Relaxed point defects in TmInPd (P-62m)

Each is one defect in a periodic cell, named by the atoms that it adds and removes. Nearby atoms may have rearranged, and its site needn't be the most stable one. Unless it was free, the lattice is the bulk crystal's, which may come from another functional.

One interstitial H atom (HIn6Pd6Tm6), relaxed in r2SCAN with the lattice free:
19
Lattice="0 0 7.5786 3.8124 6.6032 0 -7.6248 0 0" pbc="T T T"
Tm 1.528 2.676 1.853
Tm -2.196 3.897 1.853
Tm 0.723 6.512 1.853
Pd -3.794 6.563 1.853
In -0.988 1.685 3.736
Pd -3.794 2.161 3.729
In -4.785 4.829 3.736
In -1.797 6.572 3.736
Pd 0.018 4.362 3.78
Tm -6.032 2.625 5.643
Tm -2.273 3.866 5.643
H 0.018 4.362 5.643
Pd -3.794 6.563 5.643
Tm 0.735 6.594 5.643
In -0.988 1.685 7.549
Pd 0.018 4.362 7.505
In -4.785 4.829 7.549
In -1.797 6.572 7.549
Pd -3.794 2.161 7.556
